Relaxed structures from a DFT study of SiCl2SiCl3 adsorbed on Si-terminated C54-TiSi2(111)

They can include metastable forms and reference structures, such as a clean host or a free molecule. Learned potentials proposed many of the starting structures, and made any amorphous part.

A slab (Cl5Si50Ti24), relaxed in rev-vdW-DF2 with the first 30 atoms held:
79
Lattice="11.8869 0 0 -3.2621 11.4608 0 0 0 25" pbc="T T F"
Si 0.07 2.651 6
Si 6.014 2.651 6
Si 2.945 6.471 6
Si 8.889 6.471 6
Si -0.123 10.292 6
Si 5.82 10.292 6
Si 3.042 1.896 6.934
Si 8.986 1.896 6.934
Si -0.026 5.716 6.934
Si 5.917 5.716 6.934
Si 2.849 9.536 6.934
Si 8.792 9.536 6.934
Ti 5.072 0.384 7.256
Ti 11.016 0.384 7.256
Ti 2.004 4.204 7.256
Ti 7.947 4.204 7.256
Ti -1.065 8.024 7.256
Ti 4.879 8.024 7.256
Ti -0.968 3.448 8.19
Ti 4.975 3.448 8.19
Ti 1.907 7.269 8.19
Ti 7.85 7.269 8.19
Ti -1.162 11.089 8.19
Ti 4.782 11.089 8.19
Si 1.062 1.936 8.512
Si 7.005 1.936 8.512
Si 3.937 5.757 8.512
Si 9.88 5.757 8.512
Si 0.868 9.577 8.512
Si 6.812 9.577 8.512
Si 3.982 1.227 9.444
Si 9.942 1.213 9.454
Si 0.923 5.033 9.457
Si 6.871 5.032 9.459
Si -2.148 8.846 9.456
Si 3.803 8.851 9.459
Si 2.917 3.464 9.73
Si 8.866 3.453 9.735
Si -0.155 7.271 9.731
Si 5.799 7.277 9.74
Si 2.713 11.096 9.737
Si 8.676 11.095 9.733
Si -0.055 2.705 10.539
Si 5.898 2.698 10.532
Si 2.828 6.51 10.54
Si 8.761 6.518 10.542
Si 5.718 10.344 10.525
Si -0.243 10.355 10.532
Ti 1.984 1.187 11.13
Ti 7.948 1.18 11.121
Ti -1.079 5.006 11.127
Ti 4.866 4.999 11.135
Ti 1.79 8.808 11.098
Ti 7.744 8.826 11.141
Ti 10.872 0.453 11.89
Ti 1.853 4.271 11.899
Ti 7.806 4.271 11.896
Ti -1.212 8.089 11.9
Ti 4.739 8.091 11.902
Ti 4.937 0.441 11.964
Si 3.809 2.756 12.219
Si 9.748 2.75 12.278
Si 0.74 6.574 12.26
Si 6.684 6.566 12.269
Si -2.316 10.397 12.251
Si 3.587 10.373 12.254
Si 0.202 2.602 12.9
Si 6.158 2.61 12.892
Si 9.022 6.43 12.904
Si 3.069 6.45 12.901
Si 0.014 10.218 12.885
Si 5.916 10.279 12.888
Si 5.438 0.014 14.49
Cl 2.057 9.526 15.348
Cl 7.231 0.774 15.384
Cl 1.98 0.497 15.657
Cl 3.973 3.168 15.726
Si 3.943 1.104 15.991
Cl 4.366 0.74 17.968

A slab (Cl5Si50Ti24), relaxed in rev-vdW-DF2 with the first 30 atoms held:
79
Lattice="11.8869 0 0 -3.2621 11.4608 0 0 0 25" pbc="T T F"
Si 0.07 2.651 6
Si 6.014 2.651 6
Si 2.945 6.471 6
Si 8.889 6.471 6
Si -0.123 10.292 6
Si 5.82 10.292 6
Si 3.042 1.896 6.934
Si 8.986 1.896 6.934
Si -0.026 5.716 6.934
Si 5.917 5.716 6.934
Si 2.849 9.536 6.934
Si 8.792 9.536 6.934
Ti 5.072 0.384 7.256
Ti 11.016 0.384 7.256
Ti 2.004 4.204 7.256
Ti 7.947 4.204 7.256
Ti -1.065 8.024 7.256
Ti 4.879 8.024 7.256
Ti -0.968 3.448 8.19
Ti 4.975 3.448 8.19
Ti 1.907 7.269 8.19
Ti 7.85 7.269 8.19
Ti -1.162 11.089 8.19
Ti 4.782 11.089 8.19
Si 1.062 1.936 8.512
Si 7.005 1.936 8.512
Si 3.937 5.757 8.512
Si 9.88 5.757 8.512
Si 0.868 9.577 8.512
Si 6.812 9.577 8.512
Si 0.913 5.047 9.444
Si 3.997 1.21 9.459
Si 9.932 1.206 9.456
Si 6.874 5.033 9.454
Si -2.146 8.853 9.457
Si 3.803 8.853 9.459
Si 2.907 3.455 9.737
Si 8.87 3.455 9.733
Si -0.152 7.284 9.73
Si 5.798 7.274 9.735
Si 2.73 11.098 9.74
Si 8.663 11.091 9.731
Si -0.049 2.714 10.532
Si 5.912 2.704 10.525
Si 2.83 6.519 10.531
Si 8.763 6.526 10.539
Si -0.24 10.331 10.54
Si 5.692 10.338 10.542
Ti 1.983 1.168 11.098
Ti 7.937 1.186 11.141
Ti -1.085 5.008 11.13
Ti 4.879 5.001 11.12
Ti 1.798 8.819 11.135
Ti 7.74 8.826 11.127
Ti 10.869 0.449 11.9
Ti 4.933 0.45 11.903
Ti 7.804 4.274 11.891
Ti -1.216 8.091 11.899
Ti 4.737 8.092 11.896
Ti 1.869 4.261 11.963
Si 0.741 6.576 12.219
Si 3.781 2.732 12.253
Si 9.764 2.757 12.252
Si 6.679 6.57 12.278
Si -2.328 10.394 12.26
Si 3.616 10.386 12.269
Si 0.208 2.579 12.885
Si 6.11 2.639 12.888
Si 3.09 6.43 12.891
Si 9.021 6.422 12.899
Si 0.001 10.27 12.902
Si 5.953 10.251 12.904
Si 2.374 3.837 14.489
Cl 2.255 1.89 15.351
Cl 4.17 4.597 15.38
Cl -1.08 4.33 15.659
Cl 0.919 6.997 15.722
Si 0.884 4.933 15.99
Cl 1.31 4.571 17.967

A slab (Cl5Si50Ti24), relaxed in rev-vdW-DF2 with the first 30 atoms held:
79
Lattice="11.8869 0 0 -3.2621 11.4608 0 0 0 25" pbc="T T F"
Si 0.07 2.651 6
Si 6.014 2.651 6
Si 2.945 6.471 6
Si 8.889 6.471 6
Si -0.123 10.292 6
Si 5.82 10.292 6
Si 3.042 1.896 6.934
Si 8.986 1.896 6.934
Si -0.026 5.716 6.934
Si 5.917 5.716 6.934
Si 2.849 9.536 6.934
Si 8.792 9.536 6.934
Ti 5.072 0.384 7.256
Ti 11.016 0.384 7.256
Ti 2.004 4.204 7.256
Ti 7.947 4.204 7.256
Ti -1.065 8.024 7.256
Ti 4.879 8.024 7.256
Ti -0.968 3.448 8.19
Ti 4.975 3.448 8.19
Ti 1.907 7.269 8.19
Ti 7.85 7.269 8.19
Ti -1.162 11.089 8.19
Ti 4.782 11.089 8.19
Si 1.062 1.936 8.512
Si 7.005 1.936 8.512
Si 3.937 5.757 8.512
Si 9.88 5.757 8.512
Si 0.868 9.577 8.512
Si 6.812 9.577 8.512
Si 6.857 5.044 9.444
Si 3.987 1.205 9.454
Si 9.94 1.213 9.459
Si 0.93 5.034 9.455
Si -2.142 8.854 9.458
Si 3.799 8.853 9.458
Si 2.925 3.456 9.735
Si 8.855 3.457 9.739
Si -0.147 7.274 9.734
Si 5.793 7.282 9.732
Si 2.72 11.092 9.728
Si 8.672 11.099 9.741
Si -0.035 2.708 10.527
Si 5.886 2.704 10.529
Si 2.822 6.523 10.54
Si 8.766 6.523 10.532
Si -0.252 10.339 10.543
Si 5.701 10.336 10.531
Ti 1.994 1.188 11.141
Ti 7.93 1.173 11.111
Ti -1.069 5.007 11.12
Ti 4.862 5.004 11.134
Ti 1.795 8.825 11.127
Ti 7.738 8.823 11.13
Ti 4.917 0.446 11.894
Ti 10.875 0.449 11.911
Ti 1.863 4.279 11.891
Ti -1.21 8.089 11.895
Ti 4.729 8.087 11.898
Ti 7.82 4.252 11.97
Si 6.689 6.579 12.233
Si 3.614 10.394 12.243
Si 9.749 2.737 12.253
Si 3.815 2.756 12.273
Si 0.736 6.571 12.274
Si -2.326 10.386 12.263
Si 0.188 2.635 12.887
Si 6.134 2.597 12.877
Si 3.075 6.429 12.902
Si 9.039 6.413 12.895
Si 0.009 10.244 12.906
Si 5.938 10.254 12.888
Si 8.249 4.009 14.541
Cl 10.002 4.957 15.378
Cl 6.689 5.004 15.598
Cl 6.838 0.777 15.663
Cl 10.162 1.017 15.701
Si 8.411 2.109 15.97
Cl 8.365 2.647 17.951

A slab (Cl5Si50Ti24), relaxed in rev-vdW-DF2 with the first 30 atoms held:
79
Lattice="11.8869 0 0 -3.2621 11.4608 0 0 0 25" pbc="T T F"
Si 0.07 2.651 6
Si 6.014 2.651 6
Si 2.945 6.471 6
Si 8.889 6.471 6
Si -0.123 10.292 6
Si 5.82 10.292 6
Si 3.042 1.896 6.934
Si 8.986 1.896 6.934
Si -0.026 5.716 6.934
Si 5.917 5.716 6.934
Si 2.849 9.536 6.934
Si 8.792 9.536 6.934
Ti 5.072 0.384 7.256
Ti 11.016 0.384 7.256
Ti 2.004 4.204 7.256
Ti 7.947 4.204 7.256
Ti -1.065 8.024 7.256
Ti 4.879 8.024 7.256
Ti -0.968 3.448 8.19
Ti 4.975 3.448 8.19
Ti 1.907 7.269 8.19
Ti 7.85 7.269 8.19
Ti -1.162 11.089 8.19
Ti 4.782 11.089 8.19
Si 1.062 1.936 8.512
Si 7.005 1.936 8.512
Si 3.937 5.757 8.512
Si 9.88 5.757 8.512
Si 0.868 9.577 8.512
Si 6.812 9.577 8.512
Si 3.982 1.224 9.444
Si 9.942 1.213 9.455
Si 0.924 5.033 9.458
Si 6.87 5.034 9.458
Si -2.15 8.846 9.454
Si 3.802 8.853 9.459
Si 2.918 3.461 9.732
Si 8.865 3.454 9.733
Si -0.155 7.272 9.729
Si 5.797 7.278 9.741
Si 2.718 11.098 9.739
Si 8.675 11.096 9.735
Si -0.053 2.703 10.54
Si 5.891 2.703 10.532
Si 2.826 6.516 10.531
Si 8.76 6.519 10.543
Si -0.251 10.345 10.528
Si 5.715 10.349 10.527
Ti 1.987 1.183 11.133
Ti 7.943 1.187 11.12
Ti -1.08 5.005 11.127
Ti 4.863 5.003 11.13
Ti 1.793 8.814 11.111
Ti 7.744 8.829 11.141
Ti 10.875 0.458 11.891
Ti 1.854 4.267 11.898
Ti 7.802 4.269 11.895
Ti -1.22 8.087 11.894
Ti 4.738 8.089 11.91
Ti 4.945 0.432 11.97
Si 3.815 2.759 12.233
Si 0.739 6.574 12.244
Si 9.748 2.751 12.274
Si 6.686 6.566 12.263
Si -2.322 10.396 12.273
Si 3.612 10.377 12.254
Si 0.2 2.609 12.902
Si 6.165 2.594 12.894
Si 3.063 6.434 12.888
Si 9.021 6.424 12.906
Si -0.004 10.238 12.877
Si 5.938 10.275 12.887
Si 5.37 0.195 14.542
Cl 7.122 1.144 15.38
Cl 3.808 1.193 15.594
Cl 0.679 8.437 15.669
Cl 4.005 8.658 15.706
Si 2.261 9.759 15.975
Cl 2.217 10.302 17.954

A slab (Cl5Si50Ti24), relaxed in rev-vdW-DF2 with the first 30 atoms held:
79
Lattice="11.8869 0 0 -3.2621 11.4608 0 0 0 25" pbc="T T F"
Si 0.07 2.651 6
Si 6.014 2.651 6
Si 2.945 6.471 6
Si 8.889 6.471 6
Si -0.123 10.292 6
Si 5.82 10.292 6
Si 3.042 1.896 6.934
Si 8.986 1.896 6.934
Si -0.026 5.716 6.934
Si 5.917 5.716 6.934
Si 2.849 9.536 6.934
Si 8.792 9.536 6.934
Ti 5.072 0.384 7.256
Ti 11.016 0.384 7.256
Ti 2.004 4.204 7.256
Ti 7.947 4.204 7.256
Ti -1.065 8.024 7.256
Ti 4.879 8.024 7.256
Ti -0.968 3.448 8.19
Ti 4.975 3.448 8.19
Ti 1.907 7.269 8.19
Ti 7.85 7.269 8.19
Ti -1.162 11.089 8.19
Ti 4.782 11.089 8.19
Si 1.062 1.936 8.512
Si 7.005 1.936 8.512
Si 3.937 5.757 8.512
Si 9.88 5.757 8.512
Si 0.868 9.577 8.512
Si 6.812 9.577 8.512
Si 6.86 5.044 9.445
Si 3.991 1.211 9.458
Si 9.935 1.211 9.472
Si 0.922 5.032 9.47
Si -2.14 8.851 9.461
Si 3.799 8.856 9.455
Si 2.927 3.459 9.733
Si 8.842 3.462 9.744
Si -0.146 7.28 9.744
Si 5.792 7.282 9.735
Si 2.723 11.096 9.734
Si 8.67 11.095 9.732
Si -0.042 2.694 10.463
Si 5.892 2.711 10.535
Si 2.83 6.529 10.541
Si 8.761 6.514 10.531
Si 5.698 10.345 10.534
Si -0.24 10.351 10.544
Ti 1.984 1.194 11.147
Ti 7.935 1.191 11.129
Ti 4.87 5.012 11.12
Ti 1.801 8.831 11.133
Ti 7.738 8.825 11.13
Ti -1.09 4.968 11.201
Ti 4.918 0.456 11.895
Ti 10.875 0.459 11.904
Ti 1.891 4.302 11.882
Ti 7.766 4.287 11.888
Ti -1.205 8.092 11.903
Ti 4.723 8.103 11.896
Si -2.325 10.386 12.221
Si 3.811 2.761 12.269
Si 0.733 6.571 12.27
Si 6.67 6.585 12.275
Si 3.607 10.406 12.264
Si 9.616 2.679 12.625
Si 0.141 2.703 12.772
Si 6.144 2.595 12.896
Si 3.08 6.449 12.903
Si 9.004 6.447 12.887
Si -0.001 10.255 12.91
Si 5.935 10.273 12.89
Si 9.293 2.736 14.984
Cl 7.775 1.419 15.58
Cl 11.724 0.123 15.662
Cl 8.855 4.598 15.832
Cl 0.818 3.273 16.211
Si 11.093 1.984 16.319
Cl 10.548 1.81 18.289
